Relaxed structures from a DFT study of Pt on Si's site at the Lomer edge dislocation in Si (Fd-3m)

They can include metastable forms and reference structures, such as a clean host or a free molecule. Learned potentials proposed many of the starting structures, and made any amorphous part.

The defect in the dipole's cell (PtSi559, charge -2), relaxed in r2SCAN:
560
Lattice="19.118 -19.3038 -1.9265 19.1181 19.3038 1.9234 0 0 15.3992" pbc="T T T"
Si 19.2 -17.246 -0.002
Si 21.218 -15.864 -0.004
Si 17.389 -15.841 -0.004
Si 15.9 -11.675 -0.002
Si 19.635 -11.734 -0.004
Si 23.476 -11.729 -0.005
Si 12.126 -11.558 -0.003
Si 25.456 -10.364 -0.005
Si 14.051 -10.293 -0.002
Si 17.79 -10.311 -0.003
Si 21.56 -10.34 -0.006
Si 8.278 -6.473 0
Si 12.122 -6.472 -0.001
Si 15.838 -6.302 -0.002
Si 19.55 -6.178 -0.007
Si 23.41 -6.155 -0.008
Si 27.361 -6.033 -0.006
Si 31.281 -6.045 -0.002
Si 10.199 -5.238 0
Si 6.494 -5.023 0
Si 13.906 -5.02 0
Si 17.593 -4.807 -0.006
Si 21.415 -4.785 -0.007
Si 25.306 -4.733 -0.008
Si 33.339 -4.741 -0.001
Si 29.335 -4.584 -0.004
Si 9.011 -1.243 -0.001
Si 11.394 -1.241 0.002
Si 5.415 -0.764 0
Si 14.984 -0.763 -0.003
Si 1.544 -0.708 0
Si 18.839 -0.697 -0.004
Si 26.716 -0.671 -0.002
Si 35.908 -0.666 -0.003
Si 22.749 -0.525 -0.006
Si 31.965 -0.55 -0.003
Si 23.997 2.08 1.791
Si 18.85 -18.591 1.923
Si 17.581 -14.483 1.922
Si 21.399 -14.492 1.921
Si 19.534 -13.103 1.921
Si 23.401 -13.131 1.92
Si 15.827 -12.989 1.923
Si 10.195 -9.016 1.925
Si 14.056 -9.007 1.923
Si 17.795 -8.972 1.921
Si 21.563 -8.947 1.917
Si 25.455 -8.927 1.918
Si 29.313 -8.926 1.922
Si 8.263 -7.749 1.925
Si 12.128 -7.748 1.925
Si 15.9 -7.617 1.923
Si 23.481 -7.558 1.916
Si 19.643 -7.549 1.917
Si 27.383 -7.478 1.92
Si 10.203 -3.991 1.925
Si 6.589 -3.721 1.925
Si 13.817 -3.717 1.926
Si 17.406 -3.449 1.917
Si 21.245 -3.383 1.892
Si 25.199 -3.329 1.912
Si 33.471 -3.343 1.925
Si 29.351 -3.148 1.94
Si 8.512 -2.478 1.925
Si 11.892 -2.475 1.927
Si 4.99 -2.099 1.925
Si 15.418 -2.095 1.923
Si 19.213 -2.035 1.918
Si 23.116 -1.965 1.899
Si 35.574 -2.021 1.923
Si 27.145 -1.942 1.923
Si 31.577 -1.903 1.924
Si 7.944 1.897 1.924
Si 12.444 1.899 1.926
Si 3.942 2.025 1.924
Si 16.427 2.032 1.927
Si 20.267 2.076 1.926
Si 34.519 2.1 1.92
Si 27.611 2.442 1.893
Si 30.996 2.481 1.92
Si 10.197 3.113 1.926
Si 6.048 3.345 1.923
Si 14.334 3.349 1.93
Si 18.263 3.449 1.93
Si 22.074 3.489 1.92
Si 25.663 3.659 1.877
Si 32.92 3.723 1.923
Si 29.288 3.976 1.914
Si 8.259 7.487 1.923
Si 12.125 7.487 1.926
Si 16.024 7.575 1.929
Si 19.861 7.574 1.93
Si 23.605 7.622 1.922
Si 27.374 7.74 1.922
Si 10.196 8.93 1.925
Si 14.052 8.937 1.928
Si 17.941 8.965 1.93
Si 21.716 8.984 1.925
Si 25.452 9.007 1.923
Si 29.308 9.006 1.924
Si 23.683 12.994 1.923
Si 16.111 13.138 1.926
Si 19.976 13.109 1.926
Si 18.113 14.498 1.925
Si 21.929 14.487 1.924
Si 19.2 -17.246 3.848
Si 21.218 -15.864 3.846
Si 17.39 -15.84 3.847
Si 15.899 -11.675 3.848
Si 19.635 -11.733 3.845
Si 23.476 -11.728 3.844
Si 12.124 -11.562 3.845
Si 25.455 -10.363 3.844
Si 14.048 -10.295 3.847
Si 17.79 -10.311 3.846
Si 21.56 -10.339 3.842
Si 15.84 -6.302 3.847
Si 19.557 -6.168 3.832
Si 23.407 -6.155 3.837
Si 27.357 -6.035 3.844
Si 6.494 -5.024 3.85
Si 17.595 -4.805 3.842
Si 21.425 -4.769 3.827
Si 25.3 -4.733 3.837
Si 9.01 -1.242 3.849
Si 5.414 -0.764 3.85
Si 14.987 -0.762 3.847
Si 1.543 -0.707 3.85
Si 18.846 -0.702 3.846
Si 22.716 -0.66 3.84
Si 35.905 -0.665 3.847
Si 26.664 -0.559 3.811
Si 31.96 -0.544 3.846
Si 7.551 0.546 3.849
Si 3.607 0.67 3.849
Si 20.65 0.725 3.843
Si 24.519 0.77 3.77
Si 34.095 0.767 3.846
Si 28.112 1.237 3.837
Si 30.497 1.243 3.843
Si 6.175 4.744 3.848
Si 25.581 4.979 3.821
Si 33.016 5.026 3.847
Si 29.303 5.226 3.838
Si 8.236 6.042 3.849
Si 23.671 6.297 3.84
Si 27.368 6.44 3.831
Si 31.224 6.466 3.843
Si 25.456 10.291 3.848
Si 23.612 11.68 3.849
Si 22.121 15.844 3.85
Si 20.312 17.251 3.848
Si 8.278 -6.474 3.85
Si 12.121 -6.474 3.852
Si 31.283 -6.048 3.857
Si 10.2 -5.239 3.85
Si 13.906 -5.022 3.851
Si 33.338 -4.74 3.85
Si 29.335 -4.594 3.857
Si 11.394 -1.24 3.851
Si 12.851 0.552 3.851
Si 16.786 0.683 3.852
Si 10.194 4.576 3.85
Si 14.208 4.744 3.854
Si 18.091 4.812 3.856
Si 21.901 4.825 3.856
Si 12.154 6.043 3.853
Si 16.097 6.175 3.855
Si 19.953 6.203 3.854
Si 21.721 10.319 3.85
Si 14.054 10.368 3.853
Si 17.948 10.352 3.854
Si 16.032 11.737 3.853
Si 19.876 11.741 3.851
Si 12.134 11.818 3.852
Si 18.296 15.868 3.85
Si 24.082 2.094 5.748
Si 18.85 -18.591 5.773
Si 17.582 -14.482 5.772
Si 21.399 -14.492 5.771
Si 19.535 -13.101 5.771
Si 23.401 -13.131 5.77
Si 15.828 -12.988 5.774
Si 10.187 -9.03 5.774
Si 14.054 -9.009 5.772
Si 17.798 -8.967 5.767
Si 21.562 -8.946 5.766
Si 25.453 -8.927 5.768
Si 29.311 -8.925 5.772
Si 8.263 -7.753 5.774
Si 12.122 -7.758 5.774
Si 15.899 -7.617 5.772
Si 23.479 -7.557 5.765
Si 19.647 -7.542 5.762
Si 27.381 -7.478 5.77
Si 10.202 -3.991 5.775
Si 6.588 -3.72 5.774
Si 13.817 -3.716 5.774
Si 17.404 -3.451 5.768
Si 21.225 -3.421 5.763
Si 25.165 -3.339 5.763
Si 33.461 -3.339 5.773
Si 29.31 -3.111 5.767
Si 8.512 -2.477 5.774
Si 11.891 -2.476 5.776
Si 4.989 -2.098 5.775
Si 15.418 -2.094 5.772
Si 19.213 -2.044 5.771
Si 23.07 -2.011 5.767
Si 35.568 -2.019 5.772
Si 27.053 -1.887 5.76
Si 31.564 -1.893 5.771
Si 7.945 1.897 5.774
Si 12.448 1.898 5.776
Si 3.942 2.025 5.774
Si 16.439 2.028 5.778
Si 20.29 2.057 5.773
Si 34.52 2.102 5.771
Si 27.614 2.469 5.764
Si 30.995 2.477 5.77
Si 10.199 3.113 5.776
Si 6.048 3.345 5.772
Si 14.342 3.347 5.779
Si 18.281 3.439 5.779
Si 22.102 3.46 5.773
Si 25.686 3.707 5.766
Si 32.919 3.722 5.772
Si 29.301 3.987 5.769
Si 8.259 7.488 5.773
Si 12.126 7.486 5.777
Si 16.027 7.573 5.78
Si 19.867 7.566 5.779
Si 23.609 7.612 5.77
Si 27.367 7.723 5.762
Si 10.196 8.929 5.775
Si 14.054 8.935 5.778
Si 17.945 8.96 5.778
Si 21.72 8.978 5.772
Si 25.452 9.001 5.771
Si 29.301 8.995 5.766
Si 23.684 12.993 5.774
Si 16.11 13.139 5.777
Si 19.977 13.108 5.776
Si 18.113 14.497 5.775
Si 21.93 14.487 5.775
Si 19.201 -17.246 7.698
Si 21.218 -15.864 7.696
Si 17.39 -15.839 7.697
Si 15.902 -11.67 7.697
Si 19.635 -11.732 7.696
Si 23.475 -11.727 7.694
Si 12.124 -11.561 7.7
Si 25.454 -10.362 7.694
Si 14.049 -10.294 7.699
Si 17.794 -10.303 7.696
Si 21.559 -10.337 7.693
Si 8.277 -6.474 7.699
Si 12.12 -6.474 7.696
Si 15.838 -6.302 7.697
Si 19.547 -6.182 7.692
Si 23.403 -6.159 7.691
Si 27.351 -6.032 7.693
Si 31.272 -6.035 7.697
Si 10.199 -5.239 7.699
Si 6.494 -5.024 7.698
Si 13.904 -5.022 7.698
Si 17.593 -4.807 7.694
Si 21.411 -4.791 7.692
Si 25.296 -4.734 7.692
Si 33.333 -4.737 7.697
Si 29.312 -4.568 7.696
Si 9.011 -1.242 7.699
Si 11.394 -1.24 7.701
Si 5.414 -0.764 7.7
Si 14.988 -0.763 7.697
Si 1.542 -0.707 7.7
Si 18.848 -0.707 7.696
Si 22.712 -0.669 7.693
Si 35.903 -0.665 7.697
Si 26.654 -0.549 7.695
Si 31.957 -0.543 7.697
Si 7.551 0.546 7.699
Si 12.852 0.551 7.701
Si 3.606 0.67 7.699
Si 16.789 0.68 7.704
Si 20.654 0.717 7.699
Si 24.518 0.762 7.699
Si 34.094 0.768 7.696
Si 28.112 1.242 7.695
Si 30.496 1.245 7.697
Si 10.195 4.576 7.7
Si 6.175 4.744 7.697
Si 14.211 4.742 7.704
Si 18.099 4.806 7.703
Si 21.913 4.812 7.701
Si 25.596 5.009 7.696
Si 33.016 5.025 7.697
Si 29.307 5.232 7.696
Si 8.236 6.042 7.698
Si 12.155 6.041 7.702
Si 16.103 6.17 7.704
Si 19.963 6.196 7.703
Si 23.671 6.3 7.698
Si 27.38 6.46 7.697
Si 31.228 6.469 7.696
Si 21.724 10.314 7.699
Si 25.458 10.286 7.698
Si 14.056 10.366 7.704
Si 17.95 10.351 7.702
Si 16.033 11.736 7.701
Si 19.879 11.738 7.7
Si 23.614 11.676 7.698
Si 12.135 11.815 7.705
Si 22.119 15.845 7.699
Si 18.292 15.87 7.7
Si 20.309 17.252 7.698
Si 18.85 -18.591 9.622
Si 17.581 -14.482 9.622
Si 21.399 -14.492 9.621
Si 19.534 -13.102 9.62
Si 23.401 -13.131 9.619
Si 15.828 -12.987 9.621
Si 10.195 -9.015 9.623
Si 14.057 -9.006 9.623
Si 17.799 -8.967 9.625
Si 21.562 -8.945 9.619
Si 25.453 -8.927 9.619
Si 29.311 -8.925 9.621
Si 8.263 -7.749 9.624
Si 12.128 -7.748 9.622
Si 15.901 -7.616 9.623
Si 23.479 -7.557 9.619
Si 19.647 -7.541 9.624
Si 27.38 -7.477 9.62
Si 10.202 -3.991 9.624
Si 6.588 -3.721 9.623
Si 13.816 -3.718 9.623
Si 17.404 -3.452 9.619
Si 21.225 -3.421 9.62
Si 25.165 -3.34 9.619
Si 33.461 -3.34 9.623
Si 29.31 -3.112 9.623
Si 8.512 -2.477 9.623
Si 11.891 -2.476 9.626
Si 4.989 -2.099 9.624
Si 15.417 -2.096 9.622
Si 19.213 -2.044 9.624
Si 23.071 -2.012 9.621
Si 35.568 -2.019 9.622
Si 27.052 -1.887 9.631
Si 31.564 -1.894 9.622
Si 7.945 1.897 9.624
Si 12.449 1.898 9.625
Si 3.942 2.025 9.623
Si 16.439 2.029 9.626
Si 20.29 2.058 9.623
Si 24.087 2.093 9.65
Si 34.52 2.102 9.621
Si 27.614 2.47 9.625
Si 30.995 2.476 9.625
Si 10.2 3.113 9.625
Si 6.048 3.345 9.622
Si 14.342 3.347 9.63
Si 18.282 3.44 9.629
Si 22.103 3.458 9.63
Si 25.688 3.709 9.628
Si 32.919 3.722 9.622
Si 29.302 3.987 9.624
Si 8.258 7.488 9.623
Si 12.125 7.486 9.626
Si 16.028 7.571 9.627
Si 19.865 7.568 9.623
Si 23.61 7.612 9.626
Si 27.367 7.722 9.633
Si 10.194 8.929 9.624
Si 14.056 8.932 9.626
Si 17.945 8.961 9.626
Si 21.72 8.977 9.626
Si 25.453 9.001 9.625
Si 29.302 8.995 9.628
Si 23.683 12.993 9.622
Si 16.107 13.14 9.625
Si 19.976 13.109 9.624
Si 18.111 14.498 9.624
Si 21.929 14.487 9.623
Si 19.2 -17.246 11.547
Si 21.218 -15.864 11.545
Si 17.389 -15.841 11.546
Si 15.9 -11.674 11.547
Si 19.635 -11.733 11.546
Si 23.476 -11.728 11.544
Si 12.126 -11.558 11.548
Si 25.455 -10.363 11.545
Si 14.051 -10.293 11.547
Si 17.79 -10.31 11.546
Si 21.56 -10.339 11.544
Si 8.278 -6.473 11.549
Si 12.122 -6.471 11.548
Si 15.84 -6.301 11.548
Si 23.407 -6.155 11.545
Si 27.356 -6.034 11.544
Si 31.283 -6.049 11.538
Si 10.2 -5.238 11.549
Si 6.494 -5.023 11.549
Si 13.907 -5.02 11.549
Si 17.595 -4.805 11.546
Si 25.299 -4.731 11.548
Si 33.338 -4.741 11.546
Si 29.334 -4.593 11.535
Si 9.011 -1.243 11.549
Si 5.414 -0.765 11.549
Si 14.986 -0.762 11.546
Si 1.543 -0.708 11.549
Si 18.845 -0.702 11.546
Si 22.712 -0.66 11.544
Si 35.904 -0.665 11.547
Si 31.96 -0.544 11.548
Si 7.551 0.545 11.549
Si 3.607 0.67 11.548
Si 34.095 0.767 11.546
Si 10.194 4.576 11.55
Si 6.174 4.744 11.547
Si 18.09 4.812 11.549
Si 21.898 4.828 11.542
Si 33.017 5.027 11.545
Si 8.235 6.042 11.548
Si 19.951 6.206 11.548
Si 31.224 6.466 11.549
Si 21.721 10.319 11.547
Si 25.456 10.291 11.547
Si 14.055 10.366 11.547
Si 17.948 10.352 11.549
Si 16.032 11.737 11.549
Si 19.876 11.741 11.548
Si 23.612 11.68 11.547
Si 12.135 11.816 11.544
Si 22.119 15.844 11.548
Si 18.292 15.869 11.549
Si 20.31 17.251 11.547
Si 19.557 -6.168 11.553
Si 21.425 -4.769 11.558
Si 11.394 -1.24 11.551
Si 26.663 -0.559 11.58
Si 12.851 0.551 11.551
Si 16.786 0.683 11.553
Si 20.649 0.726 11.554
Si 24.516 0.77 11.626
Si 28.111 1.238 11.553
Si 30.496 1.243 11.551
Si 14.207 4.744 11.553
Si 25.581 4.979 11.573
Si 29.303 5.226 11.555
Si 12.153 6.042 11.552
Si 16.097 6.174 11.553
Si 23.67 6.297 11.555
Si 27.368 6.441 11.563
Si 18.852 -18.592 13.472
Si 17.582 -14.483 13.471
Si 21.399 -14.492 13.471
Si 19.535 -13.103 13.47
Si 23.401 -13.131 13.469
Si 15.828 -12.989 13.472
Si 10.194 -9.016 13.473
Si 14.056 -9.007 13.472
Si 17.795 -8.972 13.471
Si 21.563 -8.947 13.468
Si 25.455 -8.927 13.469
Si 29.313 -8.926 13.471
Si 8.263 -7.749 13.474
Si 12.127 -7.749 13.473
Si 15.901 -7.617 13.472
Si 23.481 -7.558 13.469
Si 19.643 -7.549 13.47
Si 27.384 -7.478 13.47
Si 10.203 -3.991 13.474
Si 6.589 -3.721 13.474
Si 13.818 -3.715 13.474
Si 17.406 -3.449 13.469
Si 21.244 -3.383 13.492
Si 25.197 -3.327 13.471
Si 33.471 -3.343 13.472
Si 29.35 -3.146 13.451
Si 8.512 -2.477 13.473
Si 11.892 -2.475 13.476
Si 4.99 -2.099 13.474
Si 15.419 -2.093 13.472
Si 19.212 -2.035 13.475
Si 23.111 -1.961 13.489
Si 35.574 -2.021 13.471
Si 27.143 -1.94 13.468
Si 31.577 -1.902 13.469
Si 7.944 1.897 13.474
Si 12.444 1.899 13.475
Si 3.942 2.024 13.473
Si 16.426 2.032 13.475
Si 20.265 2.077 13.469
Si 34.519 2.101 13.472
Si 27.61 2.442 13.497
Si 30.996 2.481 13.474
Si 10.197 3.113 13.475
Si 6.048 3.345 13.472
Si 14.334 3.349 13.479
Si 18.261 3.45 13.476
Si 22.069 3.492 13.476
Si 25.661 3.657 13.516
Si 32.92 3.724 13.469
Si 29.287 3.975 13.478
Si 8.258 7.488 13.472
Si 12.124 7.487 13.475
Si 16.025 7.574 13.476
Si 19.861 7.574 13.472
Si 23.605 7.622 13.474
Si 27.374 7.741 13.472
Si 10.195 8.93 13.473
Si 14.052 8.936 13.475
Si 17.941 8.964 13.474
Si 21.716 8.984 13.473
Si 25.451 9.007 13.472
Si 29.309 9.007 13.47
Si 23.683 12.994 13.472
Si 16.11 13.138 13.474
Si 19.976 13.109 13.474
Si 18.113 14.498 13.473
Si 21.929 14.487 13.473
Si 23.988 2.083 13.601
Si 7.551 0.545 15.399
Si 12.849 0.552 15.401
Si 3.607 0.67 15.398
Si 16.78 0.687 15.402
Si 20.634 0.746 15.397
Pt 24.685 0.708 15.395
Si 34.097 0.763 15.396
Si 28.122 1.171 15.395
Si 30.51 1.242 15.396
Si 10.193 4.576 15.399
Si 6.174 4.744 15.397
Si 14.205 4.746 15.403
Si 18.086 4.816 15.402
Si 21.884 4.844 15.399
Si 25.597 5.022 15.396
Si 33.017 5.025 15.396
Si 29.306 5.233 15.396
Si 8.235 6.042 15.398
Si 12.152 6.044 15.402
Si 16.094 6.177 15.404
Si 19.943 6.217 15.401
Si 23.664 6.307 15.397
Si 27.384 6.467 15.396
Si 31.228 6.468 15.396
Si 21.72 10.32 15.398
Si 25.456 10.293 15.397
Si 14.054 10.367 15.4
Si 17.948 10.351 15.401
Si 16.032 11.737 15.4
Si 19.875 11.741 15.399
Si 23.612 11.68 15.398
Si 12.135 11.817 15.398
Si 22.121 15.844 15.398
Si 18.296 15.868 15.399
Si 20.312 17.251 15.398
